Relaxed point defects in Sr3AlGaP4 (C2)

Each is one defect in a periodic cell, named by the atoms that it adds and removes. Nearby atoms may have rearranged, and its site needn't be the most stable one. Unless it was free, the lattice is the bulk crystal's, which may come from another functional.

One P vacancy (Al6Ga6P23Sr18, charge +3), relaxed in r2SCAN+rVV10:
53
Lattice="0 10.17 0 -6.6879 5.085 6.6048 13.0565 0 6.6782" pbc="T T T"
Sr 1.487 3.775 1.747
P 1.518 6.898 1.894
Al 3.825 6.31 2.244
P 2.023 0.688 2.36
Sr -0.228 9.108 3.198
Sr 6.458 4.049 3.352
Al 2.795 1.677 4.242
Al -3.92 6.349 4.445
P -2.169 10.992 4.412
P 4.391 5.967 4.515
Sr -1.691 3.777 4.554
Sr 5.034 8.868 4.659
P -1.597 6.914 4.795
P 4.962 1.799 4.938
P 1.47 3.334 5.134
P -5.089 8.346 5.148
P 8.046 8.325 5.093
Sr 1.498 6.34 5.167
Sr -5.044 11.512 5.236
Sr 8.169 1.297 5.407
P 8.615 4.249 5.447
P -4.498 4.292 5.502
Ga 10.376 8.92 5.479
Ga -2.783 8.956 5.511
Ga 3.817 3.933 5.629
Sr -0.193 11.175 6.606
Sr 13.037 0.924 6.676
Sr 6.516 6.034 6.678
Ga -3.973 13.965 7.748
Ga 9.138 3.853 7.754
P -2.266 9.337 7.804
P 10.853 9.347 7.77
P 4.352 4.238 7.861
Sr -1.789 6.36 7.853
Sr 11.38 6.387 7.951
P 11.466 3.247 8.112
P 4.897 8.336 8.146
Sr 4.883 11.478 8.112
P -1.66 13.397 8.14
Ga 2.669 8.858 8.266
P 1.419 6.905 8.355
P 7.999 11.984 8.508
Sr 1.461 13.936 8.546
Sr 8.036 8.839 8.644
P 1.921 10.956 8.734
Al 3.749 6.282 8.822
Al 10.296 11.416 8.818
P 8.567 5.9 8.862
Sr 6.466 4.083 9.987
P 4.299 5.909 11.075
Al 2.539 11.402 11.054
P 4.839 11.958 11.405
Sr 4.857 8.831 11.45

One P vacancy (Al6Ga6P23Sr18, charge -3), loosely relaxed in r2SCAN+rVV10:
53
Lattice="0 10.17 0 -6.6879 5.085 6.6048 13.0565 0 6.6782" pbc="T T T"
P 1.51 6.943 1.925
Sr 1.55 3.763 2.029
P 2.086 0.876 2.146
Al 3.828 6.366 2.253
Sr 0.012 9.236 3.412
Al -3.909 6.341 4.439
P -2.231 11.037 4.447
P 4.401 5.921 4.493
Al 2.532 11.36 4.519
P 4.939 1.809 4.799
Sr -1.626 3.793 4.752
P -1.601 6.917 4.867
Sr 4.795 8.868 4.986
Sr 8.08 1.297 5.143
P 8.064 8.311 5.121
P -5.112 8.355 5.078
P 1.421 3.343 5.159
Sr -5.069 11.488 5.349
P -4.546 4.256 5.434
P 8.659 4.261 5.42
Sr 1.509 6.422 5.414
Ga 3.783 3.838 5.531
Ga -2.809 8.956 5.513
Ga 10.387 8.949 5.581
Sr -6.674 6.076 6.61
Sr -0.072 11.115 6.587
Sr 6.517 6.012 6.654
Ga 2.354 8.893 7.203
Ga 9.199 3.858 7.704
Ga -4.01 14.065 7.728
P 4.321 4.257 7.817
P -2.313 9.401 7.795
P 10.964 9.359 7.872
Sr 4.819 11.424 7.965
Sr -1.688 6.42 8.13
Sr 11.464 6.413 8.124
P 11.516 3.262 8.185
P 5.054 8.27 8.192
P -1.706 13.44 8.179
P 8.015 11.982 8.39
Sr 8.036 8.841 8.512
P 1.36 6.711 8.588
Sr 1.42 13.861 8.562
P 2.003 10.927 8.69
P 8.605 5.888 8.844
Al 3.71 6.368 8.825
Al 10.305 11.435 8.862
Sr -0.115 9.181 9.833
Sr 6.441 4.065 9.931
Al 2.556 11.405 10.964
P 4.341 5.901 11.102
Sr 4.849 8.837 11.242
P 4.866 11.979 11.478

One P vacancy (Al6Ga6P23Sr18, charge +1), loosely relaxed in r2SCAN+rVV10:
53
Lattice="0 10.17 0 -6.6879 5.085 6.6048 13.0565 0 6.6782" pbc="T T T"
Sr 1.53 3.827 1.867
P 1.511 6.897 1.854
Al 3.823 6.362 2.199
Sr -0.067 9.158 3.295
P 4.42 5.904 4.45
Al -3.937 6.347 4.446
P -2.159 10.999 4.439
Al 2.689 11.405 4.549
Sr -1.685 3.774 4.747
Sr 4.953 8.821 4.735
P 4.954 1.784 4.776
P -1.614 6.907 4.794
P 1.466 3.206 4.987
Sr 1.54 6.379 5.246
P 8.081 8.341 5.162
P -5.094 8.357 5.159
Sr 8.14 1.302 5.319
Sr -5.023 11.535 5.292
P 2.027 9.341 5.414
Ga 3.793 3.851 5.49
P -4.536 4.329 5.537
P 8.638 4.252 5.491
Ga -2.768 8.949 5.512
Ga 10.401 8.932 5.546
Sr -0.121 11.134 6.639
Sr 13.024 0.956 6.675
Sr 6.482 6.032 6.66
Ga 2.578 8.941 7.728
Ga 9.163 3.848 7.777
P 4.3 4.248 7.782
P -2.28 9.343 7.806
P 10.911 9.354 7.837
Ga -4.083 14.203 7.916
Sr -1.739 6.391 7.955
Sr 11.419 6.393 8.036
Sr 4.86 11.478 8.041
P 4.887 8.34 8.123
P -1.705 13.477 8.137
P 11.497 3.247 8.193
P 1.408 6.889 8.412
P 8.008 11.973 8.487
Sr 8.027 8.839 8.572
Sr 1.433 13.929 8.606
Al 3.72 6.326 8.803
P 1.974 10.991 8.799
P 8.554 5.9 8.86
Al 10.309 11.416 8.867
Sr -0.134 9.155 9.928
Sr 6.443 4.066 9.97
P 4.315 5.903 11.066
Al 2.552 11.41 11.079
Sr 4.833 8.856 11.334
P 4.861 11.969 11.451

One P vacancy (Al6Ga6P23Sr18, charge -1), loosely relaxed in r2SCAN+rVV10:
53
Lattice="0 10.17 0 -6.6879 5.085 6.6048 13.0565 0 6.6782" pbc="T T T"
P 1.464 6.757 1.872
Sr 1.546 3.721 2.027
Al 3.79 6.343 2.198
Sr 0.088 9.24 3.264
Al 2.571 11.552 4.286
Al -3.926 6.311 4.38
P -2.144 10.983 4.434
P 4.398 5.919 4.456
Sr 4.926 8.864 4.705
P 4.961 1.825 4.8
Sr -1.639 3.764 4.814
P -1.62 6.9 4.784
P -5.079 8.312 5.141
P 8.09 8.362 5.146
Sr 8.122 1.313 5.241
P 1.423 3.395 5.256
Sr 1.508 6.455 5.285
Sr -5.004 11.487 5.334
P -4.514 4.244 5.366
P 2.079 9.431 5.428
Ga 3.772 3.871 5.539
P 8.641 4.261 5.467
Ga -2.748 8.926 5.495
Ga 10.413 8.939 5.573
Sr -6.611 5.988 6.638
Sr 6.463 6.043 6.633
Sr -0.101 11.111 6.638
Ga 9.17 3.843 7.742
Ga 2.581 8.953 7.73
P 4.33 4.265 7.825
P -2.276 9.339 7.791
Ga -4.198 14.12 7.817
P 10.941 9.346 7.862
Sr 4.834 11.484 7.955
Sr -1.977 6.346 8.075
Sr 11.461 6.388 8.12
P -1.723 13.43 8.123
P 11.505 3.23 8.181
P 4.904 8.341 8.16
P 8.014 11.953 8.44
P 1.428 6.909 8.471
Sr 1.401 13.943 8.467
Sr 8.035 8.844 8.551
P 8.556 5.907 8.79
P 1.982 11.003 8.822
Al 3.734 6.33 8.853
Al 10.317 11.412 8.868
Sr 6.455 4.036 9.943
Sr -0.161 9.156 9.924
P 4.358 5.907 11.11
Al 2.567 11.427 11.078
Sr 4.859 8.851 11.385
P 4.874 11.97 11.487

One P vacancy (Al6Ga6P23Sr18, charge -2, atomic moments summing to 0.3 μB), loosely relaxed in r2SCAN+rVV10:
53
Lattice="0 10.17 0 -6.6879 5.085 6.6048 13.0565 0 6.6782" pbc="T T T"
P 1.518 6.929 1.872
Sr 1.565 3.772 2.015
P 2.086 0.872 2.137
Al 3.829 6.354 2.226
Sr 0.022 9.21 3.38
Al -3.918 6.348 4.431
P 4.386 5.925 4.481
P -2.174 11.022 4.455
Al 2.538 11.381 4.498
P 4.942 1.814 4.808
Sr -1.628 3.797 4.761
P -1.611 6.918 4.85
Sr 4.763 8.882 4.92
P 8.06 8.324 5.143
P -5.099 8.37 5.064
Sr 8.078 1.297 5.173
P 1.426 3.351 5.153
Sr -5.046 11.486 5.28
P -4.547 4.265 5.427
Sr 1.507 6.451 5.417
Ga 3.773 3.842 5.527
P 8.649 4.253 5.462
Ga -2.787 8.955 5.517
Ga 10.385 8.952 5.577
Sr -6.68 6.088 6.607
Sr -0.005 11.059 6.572
Sr 6.49 6.018 6.654
Ga 2.475 8.843 7.334
Ga 9.18 3.859 7.744
Ga -4.012 14.057 7.709
P 4.313 4.259 7.814
P -2.278 9.384 7.796
P 10.953 9.362 7.866
Sr 4.827 11.455 7.973
Sr -1.703 6.409 8.109
Sr 11.451 6.41 8.084
P 4.989 8.295 8.149
P 11.495 3.271 8.202
P -1.704 13.429 8.161
P 8.013 11.976 8.448
Sr 8.028 8.839 8.491
P 1.35 6.712 8.601
Sr 1.411 13.859 8.563
P 2.014 10.921 8.743
P 8.582 5.904 8.838
Al 3.696 6.347 8.832
Al 10.315 11.428 8.873
Sr 6.429 4.085 9.941
Sr -0.12 9.172 9.879
Al 2.551 11.402 11.017
P 4.323 5.912 11.102
Sr 4.831 8.846 11.23
P 4.858 11.984 11.472

One Sr vacancy (Al6Ga6P24Sr17, charge -2), relaxed in r2SCAN+rVV10:
53
Lattice="0 10.17 0 -6.6879 5.085 6.6048 13.0565 0 6.6782" pbc="T T T"
Sr 1.443 3.57 1.595
P 1.539 6.862 1.806
P 2.191 0.816 2.153
Al 3.833 6.289 2.2
Sr -0.014 9.29 3.088
P -2.097 11.049 4.383
Al 2.693 11.422 4.409
P 4.428 5.897 4.467
Al -3.974 6.364 4.497
Sr -1.6 3.799 4.676
P -1.619 6.935 4.734
Sr 4.928 8.849 4.714
P 4.984 1.798 4.91
P -5.031 8.452 5.046
P 1.514 3.263 5.091
Sr 1.511 6.407 5.119
P 8.017 8.312 5.128
Sr -5.009 11.531 5.197
Sr 8.07 1.3 5.386
Ga -2.724 9.005 5.437
P 2.035 9.347 5.405
P 8.61 4.246 5.508
P -4.454 4.268 5.453
Ga 3.808 3.856 5.578
Ga 10.34 8.939 5.572
Sr -0.096 11.108 6.602
Sr 6.45 6.026 6.686
Ga 2.564 8.943 7.69
Ga -3.969 14.019 7.7
Ga 9.087 3.919 7.832
P -2.255 9.331 7.765
P 10.814 9.357 7.823
P 4.329 4.26 7.867
Sr -1.703 6.381 7.907
Sr 11.376 6.448 8.089
P -1.646 13.385 8.142
P 11.397 3.355 8.213
P 4.857 8.338 8.181
Sr 4.861 11.491 8.171
P 1.383 6.883 8.354
P 7.983 12.024 8.546
Sr 1.437 13.927 8.527
Sr 7.964 8.881 8.571
P 1.947 10.977 8.81
Al 10.338 11.442 8.787
P 8.468 5.961 8.896
Al 3.672 6.328 8.873
Sr -0.155 9.127 9.932
Sr 6.386 4.21 10.174
P 4.181 5.908 11.123
Al 2.533 11.383 11.085
P 4.827 11.946 11.478
Sr 4.918 8.667 11.655

One Ga vacancy (Al6Ga5P24Sr18, charge -3), relaxed in r2SCAN+rVV10:
53
Lattice="0 10.17 0 -6.6879 5.085 6.6048 13.0565 0 6.6782" pbc="T T T"
Sr 0.132 0.93 0.07
Sr 1.526 3.729 2.089
Al 3.748 6.422 2.148
P 1.382 6.66 2.056
P 1.977 0.902 2.36
Sr 0.045 9.152 3.267
Al -3.983 6.318 4.309
P 4.42 5.925 4.425
P -2.178 10.993 4.407
Sr 4.88 8.896 4.45
Al 2.617 11.497 4.511
P -1.654 6.911 4.698
Sr -1.664 3.749 4.783
P 4.959 1.833 4.892
P 8.088 8.374 5.101
Sr 8.129 1.308 5.222
Sr 1.518 6.415 5.223
P 1.495 3.333 5.294
P 8.606 4.268 5.409
P -4.473 4.365 5.428
Ga -2.8 8.938 5.452
P 2.086 9.361 5.511
Ga 3.824 3.907 5.579
Ga 10.411 8.946 5.573
Sr -4.93 11.623 5.63
Sr 6.45 6.109 6.592
Sr -0.125 11.094 6.654
Ga 9.138 3.881 7.682
Sr -2.155 6.163 7.711
P -2.318 9.339 7.747
Ga 2.609 8.916 7.774
P 4.405 4.278 7.854
P 10.911 9.357 7.85
Sr 4.856 11.47 8.003
Sr 11.473 6.398 8.146
P -1.511 13.327 8.091
P 11.442 3.269 8.157
P 4.93 8.343 8.22
P 8.003 11.984 8.372
P 1.458 6.862 8.474
Sr 1.44 13.914 8.463
Sr 8.028 8.889 8.601
P 8.535 5.961 8.698
P 2 10.969 8.823
Al 10.298 11.432 8.836
Al 3.77 6.321 8.883
Sr -0.226 9.094 9.846
Sr 6.543 4.059 9.982
P 4.37 5.911 11.132
Al 2.568 11.434 11.065
Sr 4.87 8.861 11.432
P 4.883 11.979 11.499
P 7.945 8.375 11.724

One Ga vacancy (Al6Ga5P24Sr18, charge -2, atomic moments summing to 0.5 μB), relaxed in r2SCAN+rVV10:
53
Lattice="0 10.17 0 -6.6879 5.085 6.6048 13.0565 0 6.6782" pbc="T T T"
Sr 0.027 0.997 0.041
Sr 1.536 3.74 2.012
P 1.381 6.67 2.023
Al 3.75 6.446 2.145
P 2.011 0.89 2.206
Sr 0.054 9.153 3.242
P 4.419 5.913 4.431
Al -3.958 6.387 4.401
P -2.16 11.01 4.418
Al 2.646 11.435 4.423
Sr 4.922 8.848 4.513
P 4.966 1.808 4.834
Sr -1.632 3.769 4.794
P -1.643 6.927 4.755
P -5.113 8.411 5.058
P 8.082 8.358 5.133
Sr 8.114 1.312 5.241
P 1.502 3.264 5.207
Sr 1.526 6.396 5.193
Ga 3.824 3.875 5.539
P 8.607 4.27 5.451
P -4.504 4.394 5.49
Ga -2.778 8.964 5.483
P 2.088 9.348 5.47
Ga 10.398 8.947 5.578
Sr -4.949 11.57 5.593
Sr 6.452 6.078 6.626
Sr -0.106 11.101 6.649
Ga 9.138 3.862 7.725
Ga 2.601 8.914 7.743
P 4.372 4.264 7.828
P -2.3 9.373 7.766
Sr -1.939 6.275 7.862
P 10.896 9.359 7.855
Sr 4.849 11.464 7.973
Sr 11.463 6.391 8.146
P -1.522 13.367 8.093
P 11.437 3.267 8.178
P 4.918 8.332 8.188
P 1.432 6.868 8.443
P 7.987 11.985 8.429
Sr 1.44 13.899 8.481
Sr 8.017 8.87 8.585
P 8.523 5.904 8.813
Al 3.74 6.318 8.85
P 2.014 10.96 8.824
Al 10.29 11.429 8.858
Sr -0.198 9.135 9.864
Sr 6.456 4.039 9.988
P 4.33 5.913 11.106
Al 2.563 11.427 11.077
Sr 4.849 8.871 11.387
P 4.873 11.979 11.512

One Al vacancy (Al5Ga6P24Sr18, charge -3), relaxed in r2SCAN+rVV10:
53
Lattice="0 10.17 0 -6.6879 5.085 6.6048 13.0565 0 6.6782" pbc="T T T"
P 1.502 6.857 1.76
Al 3.809 6.336 2.134
P 2.148 0.721 2.186
Sr 1.677 3.638 2.337
Sr 6.518 4.111 3.337
Sr 0.085 9.181 3.371
Al -3.952 6.321 4.348
P 4.339 5.919 4.399
Sr 4.559 9.087 4.45
P -2.152 10.992 4.442
P 5.139 1.906 4.802
Sr -1.621 3.772 4.799
P -1.655 6.883 4.793
Sr 8.108 1.346 5.236
P 8.091 8.384 5.167
P -4.567 4.22 5.301
Sr -5.029 11.441 5.281
P 1.316 3.504 5.368
Ga 3.7 3.735 5.444
P 8.656 4.3 5.48
Sr 1.537 6.439 5.47
Ga -2.784 8.927 5.475
Ga 10.42 8.965 5.607
P 1.973 9.289 5.626
Sr -6.583 6.084 6.643
Sr 6.389 6.101 6.565
Sr 0 11.163 6.588
Ga -4.062 14.049 7.602
Ga 9.171 3.856 7.742
P -2.26 9.354 7.746
P 4.321 4.269 7.774
Ga 2.539 8.874 7.806
Sr 4.763 11.453 7.756
P 10.963 9.357 7.884
P -1.719 13.411 8.017
Sr -1.746 6.415 8.074
Sr 11.468 6.39 8.109
P 11.502 3.268 8.207
P 4.898 8.324 8.205
P 8.023 11.955 8.436
Sr 8.03 8.851 8.477
Sr 1.42 13.923 8.507
P 1.43 6.833 8.637
P 8.526 5.905 8.769
Al 3.748 6.293 8.888
P 2 10.991 8.872
Al 10.334 11.422 8.877
Sr 6.393 4.019 9.892
P 4.38 5.914 11.135
Al 2.578 11.462 11.112
Sr 4.842 8.872 11.328
P 4.884 11.988 11.524
P 7.962 8.345 11.67

One Al vacancy (Al5Ga6P24Sr18, charge -2, atomic moments summing to 0.5 μB), relaxed in r2SCAN+rVV10:
53
Lattice="0 10.17 0 -6.6879 5.085 6.6048 13.0565 0 6.6782" pbc="T T T"
Sr 0.035 1.011 0.05
P -1.56 3.265 1.545
P 1.501 6.828 1.778
Al 3.826 6.311 2.168
P 2.116 0.673 2.3
Sr 1.658 3.678 2.317
Sr -0.04 9.111 3.339
P 4.361 5.89 4.421
Al -3.955 6.337 4.388
P -2.173 10.992 4.442
Sr 4.713 8.992 4.574
P 5.134 1.871 4.816
Sr -1.624 3.777 4.799
P -1.662 6.884 4.809
P -5.111 8.345 5.047
P 8.081 8.382 5.134
Sr 8.11 1.361 5.254
P 1.32 3.486 5.342
Sr -5.042 11.46 5.277
P -4.567 4.274 5.422
Sr 1.541 6.413 5.381
Ga 3.71 3.714 5.452
P 8.676 4.309 5.481
Ga -2.795 8.934 5.493
P 1.957 9.281 5.46
Ga 10.401 8.969 5.567
Sr 6.418 6.067 6.572
Sr -0.005 11.153 6.558
Ga 2.582 8.947 7.708
Ga -4.046 13.983 7.713
Ga 9.171 3.86 7.753
P 4.326 4.286 7.784
P -2.252 9.337 7.758
Sr 4.831 11.508 7.832
P 10.927 9.356 7.852
Sr -1.731 6.394 8.073
Sr 11.439 6.373 8.061
P 4.906 8.352 8.141
P -1.708 13.393 8.067
P 1.451 6.909 8.535
Sr 8.022 8.85 8.492
P 8.014 11.977 8.462
Sr 1.431 13.944 8.47
P 8.526 5.904 8.806
Al 3.754 6.329 8.85
P 2.007 11.007 8.817
Al 10.316 11.421 8.877
Sr 6.404 4.056 9.932
Sr -0.148 9.19 9.946
P 4.356 5.933 11.114
Al 2.574 11.462 11.074
Sr 4.84 8.876 11.306
P 4.879 11.997 11.49

One interstitial P atom (Al6Ga6P25Sr18, charge +1), relaxed in r2SCAN+rVV10:
55
Lattice="0 10.17 0 -6.6879 5.085 6.6048 13.0565 0 6.6782" pbc="T T T"
P 1.48 6.946 1.909
Sr 1.454 3.815 2.093
P 2.062 0.905 2.222
Al 3.846 6.341 2.312
P -0.339 6.227 3.161
Sr -0.096 9.268 3.266
Sr 6.555 4.104 3.366
Al -3.903 6.393 4.439
P -2.194 11.054 4.396
P 4.429 5.889 4.52
Al 2.642 11.403 4.511
Sr -1.593 3.794 4.575
P 4.971 1.786 4.828
Sr 4.931 8.832 4.804
P -1.491 6.96 5.004
P -5.055 8.394 5.066
P 8.083 8.36 5.14
P 1.504 3.219 5.236
Sr -5.08 11.536 5.15
Sr 8.137 1.349 5.289
Ga 3.826 3.819 5.55
P -4.476 4.309 5.456
P 8.693 4.318 5.513
Sr 1.63 6.356 5.516
Ga 10.396 8.985 5.465
Ga -2.814 9.092 5.53
P 2.013 9.32 5.453
Sr -6.664 6.096 6.599
Sr -0.158 11.13 6.619
Sr 6.506 6.046 6.678
Sr 11.085 6.353 7.469
Ga 2.552 8.943 7.737
Ga -3.994 14.182 7.743
Ga 9.139 3.817 7.808
P 4.324 4.28 7.82
P 10.921 9.333 7.77
P -2.323 9.38 7.832
Sr 4.834 11.503 7.998
P 11.445 3.206 8.079
P 4.888 8.353 8.102
Sr -1.706 6.427 8.185
P -1.758 13.436 8.178
Sr 8.026 8.856 8.51
P 7.978 11.967 8.481
Sr 1.43 13.923 8.541
P 1.423 6.906 8.564
Al 3.735 6.344 8.825
P 1.936 10.991 8.778
Al 10.297 11.398 8.779
P 8.561 5.9 8.902
Sr 6.431 4.109 9.947
Al 2.53 11.447 11.005
P 4.335 5.941 11.071
Sr 4.852 8.842 11.241
P 4.861 12.017 11.202

One interstitial P atom (Al6Ga6P25Sr18, charge +3), loosely relaxed in r2SCAN+rVV10:
55
Lattice="0 10.17 0 -6.6879 5.085 6.6048 13.0565 0 6.6782" pbc="T T T"
Sr 1.558 3.736 1.92
P 1.513 6.89 1.889
P 2.052 0.786 2.065
Al 3.836 6.313 2.212
Sr -0.05 9.203 3.329
Al 2.647 11.386 4.377
P 4.421 5.899 4.454
Al -3.908 6.491 4.535
P -2.184 11.085 4.513
P 4.947 1.797 4.741
P -1.633 6.917 4.827
Sr 4.938 8.807 4.754
Sr 8.013 1.311 4.995
Sr -1.473 3.796 4.951
P 1.499 3.23 5.069
P 8.036 8.337 5.25
P 8.596 4.253 5.324
Sr 1.565 6.409 5.266
P 2.063 9.344 5.439
Sr -5.101 11.452 5.439
Ga 3.787 3.843 5.456
P -4.712 4.352 5.451
Ga -2.778 9.002 5.501
Ga 10.312 8.981 5.638
Sr 12.927 1.036 6.635
Sr 6.445 5.95 6.644
Sr -0.062 11.088 6.639
Ga 9.376 3.787 7.379
Ga 2.572 8.939 7.731
P 4.251 4.26 7.755
P -2.289 9.358 7.766
Ga -3.97 13.948 7.82
P 10.834 9.38 7.906
Sr 4.743 11.484 7.855
P 11.564 3.268 8.046
Sr -1.728 6.416 8.042
P 4.909 8.33 8.095
P -1.678 13.419 8.128
Sr 11.467 6.406 8.175
P 1.394 6.896 8.42
Sr 1.413 13.907 8.517
Sr 7.981 8.826 8.561
Al 3.691 6.34 8.794
P 1.985 10.994 8.822
P 8.151 12.279 8.772
Al 10.435 11.47 8.94
P 8.53 5.6 9.011
Sr -0.209 9.195 9.859
Sr 6.039 4.041 9.992
P 9.086 3.757 10.103
P 4.19 5.963 11.1
Al 2.548 11.468 11.074
Sr 4.827 8.897 11.206
P 4.818 11.991 11.589
P 7.938 8.42 11.726

One interstitial P atom (Al6Ga6P25Sr18, charge -1), loosely relaxed in r2SCAN+rVV10:
55
Lattice="0 10.17 0 -6.6879 5.085 6.6048 13.0565 0 6.6782" pbc="T T T"
Sr 0.02 1.103 0.015
P -0.402 3.876 0.4
P -1.888 3.37 1.952
P 1.54 7.004 1.962
Al 3.824 6.388 2.236
P 2.046 0.888 2.275
Sr 1.686 3.856 2.363
Sr -0.122 9.194 3.315
Sr 6.497 4.083 3.369
Al -3.932 6.303 4.382
P 4.359 5.909 4.496
P -2.217 11.007 4.522
Al 2.612 11.439 4.543
Sr 4.887 8.859 4.768
P 4.925 1.825 4.881
P -1.624 6.864 4.852
Sr -1.69 3.775 4.989
P 8.006 8.39 5.156
Sr 8.101 1.355 5.336
Sr 1.485 6.452 5.33
P 1.462 3.267 5.354
P -4.577 4.251 5.517
P 8.624 4.276 5.513
Ga -2.814 8.923 5.491
Ga 10.345 9.012 5.538
P 1.985 9.371 5.494
Sr -5.174 11.34 5.509
Ga 3.787 3.874 5.615
Sr 6.436 6.024 6.673
Sr -0.142 11.119 6.684
Ga 8.986 3.864 7.827
Ga 2.517 8.958 7.757
P -2.296 9.39 7.81
P 10.89 9.398 7.828
Ga -4.038 14.089 7.812
P 4.315 4.286 7.878
Sr -1.796 6.448 8.029
Sr 11.366 6.383 7.997
P 4.839 8.344 8.009
Sr 4.808 11.52 8.05
P -1.684 13.478 8.205
Sr 7.988 8.851 8.425
P 1.375 6.906 8.483
P 7.894 11.936 8.501
Sr 1.421 13.944 8.588
P 8.424 5.927 8.848
Al 3.695 6.356 8.836
P 1.934 10.991 8.867
Al 10.199 11.36 8.961
Sr 6.419 4.07 10.055
Sr 4.77 8.927 11.043
P 4.271 5.976 11.096
Al 2.494 11.46 11.13
P 4.767 12.074 11.442
P 8.049 8.342 11.462

One interstitial P atom (Al6Ga6P25Sr18, charge -3), loosely relaxed in r2SCAN+rVV10:
55
Lattice="0 10.17 0 -6.6879 5.085 6.6048 13.0565 0 6.6782" pbc="T T T"
Sr -0.014 1.054 0.013
P 1.589 6.957 1.897
P 2.09 0.859 2.244
Sr 1.758 3.829 2.15
Al 3.887 6.38 2.23
Sr -0.108 9.156 3.267
Al -3.904 6.331 4.416
P 4.433 5.922 4.479
P -2.156 10.978 4.541
Al 2.663 11.455 4.498
P -1.569 6.845 4.846
Sr 4.947 8.866 4.804
P 4.975 1.842 4.915
Sr -1.675 3.765 4.866
P -4.981 8.316 5.058
P 1.489 3.297 5.219
P 7.993 8.427 5.155
Sr 1.541 6.442 5.264
Sr -5.17 11.382 5.335
P 8.709 4.36 5.374
P 2.01 9.383 5.425
P -4.542 4.26 5.5
Ga -2.74 8.917 5.543
Ga 10.321 9.03 5.533
Ga 3.81 3.892 5.593
Sr 8.167 1.458 5.728
Sr -0.085 11.155 6.645
Sr 6.502 5.953 6.691
P 12.421 3.772 7.26
Ga 2.529 8.985 7.693
Ga 8.623 3.91 7.772
P -2.164 9.383 7.823
P 10.834 9.398 7.843
Ga -3.988 14.064 7.769
P 4.268 4.311 7.87
Sr 11.271 6.369 7.948
Sr -1.743 6.425 7.995
P 4.828 8.341 7.999
Sr 4.848 11.546 8.115
P -1.638 13.476 8.174
P 1.365 6.934 8.385
P 10.766 3.323 8.618
Sr 7.919 8.774 8.562
Sr 1.424 13.995 8.621
Al 3.671 6.388 8.829
P 1.95 11.061 8.762
P 8.451 6.027 8.899
P 7.714 11.61 8.951
Al 10.056 11.283 9.056
Sr 6.427 4.12 9.979
Sr -0.101 9.154 9.955
Al 2.507 11.509 11.033
P 4.233 6.008 11.092
Sr 4.844 8.968 11.085
P 4.764 12.119 11.43

One interstitial P atom (Al6Ga6P25Sr18, charge +2, atomic moments summing to 0.5 μB), loosely relaxed in r2SCAN+rVV10:
55
Lattice="0 10.17 0 -6.6879 5.085 6.6048 13.0565 0 6.6782" pbc="T T T"
P 1.53 6.898 1.849
Sr 1.531 3.761 1.87
P 2.049 0.81 2.108
Al 3.841 6.313 2.219
Sr -0.063 9.2 3.309
Al 2.65 11.401 4.388
P 4.435 5.903 4.461
P -2.19 11.106 4.47
Al -3.917 6.55 4.573
P 4.952 1.797 4.729
P -1.638 6.956 4.838
Sr 4.958 8.816 4.758
Sr -1.424 3.817 4.994
Sr 8.048 1.293 5.123
P 1.515 3.252 5.071
P -5.135 8.484 5.085
P 8.053 8.315 5.216
Sr 1.575 6.41 5.27
Sr -5.086 11.554 5.291
P 8.597 4.263 5.352
P 2.066 9.345 5.431
Ga 3.809 3.842 5.465
Ga -2.785 9.055 5.516
P -4.688 4.48 5.582
Ga 10.345 8.951 5.618
Sr -0.067 11.087 6.631
Sr 12.889 1.064 6.674
Sr 6.46 5.953 6.65
Ga 9.211 3.684 7.462
Ga 2.579 8.926 7.724
P 4.274 4.24 7.759
P -2.275 9.362 7.785
Sr 4.804 11.454 7.841
P 10.87 9.336 7.89
Ga -3.948 13.976 7.858
P 11.446 3.242 8.093
Sr -1.725 6.423 8.054
Sr 11.433 6.363 8.147
P 4.904 8.301 8.1
P -1.657 13.422 8.153
P 1.404 6.886 8.416
P 7.974 11.958 8.373
Sr 7.983 8.849 8.517
Sr 1.442 13.909 8.553
Al 3.7 6.315 8.794
P 2 10.989 8.798
Al 10.284 11.425 8.893
P 8.516 5.66 9.035
Sr -0.171 9.182 9.872
Sr 6.141 3.974 9.955
P 9.133 3.954 10.279
P 4.239 5.919 11.073
Al 2.556 11.448 11.057
Sr 4.808 8.887 11.225
P 4.831 11.969 11.569

One interstitial Sr atom (Al6Ga6P24Sr19, charge +1, atomic moments summing to 0.4 μB), relaxed in r2SCAN+rVV10:
55
Lattice="0 10.17 0 -6.6879 5.085 6.6048 13.0565 0 6.6782" pbc="T T T"
Sr -0.025 1.289 0.048
P -1.578 3.33 1.641
Sr -1.759 6.278 1.858
Sr 1.595 3.84 2.002
P 1.575 6.928 1.989
P 2.067 0.872 2.206
Al 3.902 6.365 2.255
Sr 6.567 4.113 3.365
Sr -0.035 9.25 3.425
P 4.439 5.938 4.497
Al -3.947 6.372 4.48
P -2.127 11.042 4.508
Al 2.657 11.459 4.482
P 4.964 1.835 4.84
Sr 4.95 8.878 4.795
Sr -1.595 3.76 4.902
P -1.638 6.904 4.893
P -5.074 8.381 5.09
P 1.497 3.303 5.169
P 8.071 8.388 5.162
Sr 8.116 1.387 5.271
Sr 1.573 6.435 5.347
Ga 3.818 3.88 5.542
P -4.502 4.287 5.478
P 8.665 4.315 5.511
Ga 10.325 9.019 5.546
P 2.062 9.379 5.486
Ga -2.771 8.98 5.572
Sr 6.473 6.044 6.653
Sr -0.064 11.142 6.689
Ga 9.169 3.9 7.778
P 4.321 4.293 7.82
Ga 2.58 8.966 7.761
P -2.238 9.39 7.834
Ga -3.914 14.093 7.811
P 10.881 9.434 7.906
Sr 4.857 11.499 8.031
Sr -1.704 6.455 8.107
P 4.895 8.346 8.09
P -1.647 13.47 8.182
Sr 7.975 8.868 8.429
P 1.428 6.923 8.498
P 8.035 12.018 8.458
Sr 1.46 13.957 8.554
Al 3.736 6.361 8.846
P 1.979 11.015 8.827
P 8.489 5.939 8.899
Al 10.335 11.487 8.941
Sr 6.382 4.152 9.898
P 4.317 5.976 11.127
Al 2.54 11.458 11.074
Sr 4.818 8.908 11.215
P 4.888 11.918 11.262
Sr 8.061 11.318 11.448
Sr 6.339 13.215 13.262
